Relaxed structures from a DFT study of a free-standing (0001) film of 6 cation layers cut from layered hexagonal (P63/mmc) AlN; indexed on a 3.3 × 3.3 × 4.1 Å cell, bare

They can include metastable forms, forms that only their symmetry keeps from distorting, and reference structures, such as a clean host or a free molecule. Many lattices were held, and may come from another functional. Learned potentials proposed many of the starting structures, and made any amorphous part.

A film (6 Al and 6 N atoms), relaxed in r2SCAN+rVV10:
12
Lattice="3.2885 0 0 1.6442 2.8479 0 0 0 24.4" pbc="T T F"
N 3.302 1.912 7.003
Al 1.658 0.962 7.094
N 1.658 0.962 9.113
Al 3.302 1.911 9.097
Al 1.658 0.962 11.17
N 3.302 1.911 11.168
N 1.658 0.962 13.232
Al 3.302 1.911 13.23
Al 1.658 0.962 15.303
N 3.302 1.912 15.287
Al 3.303 1.912 17.306
N 1.658 0.963 17.397
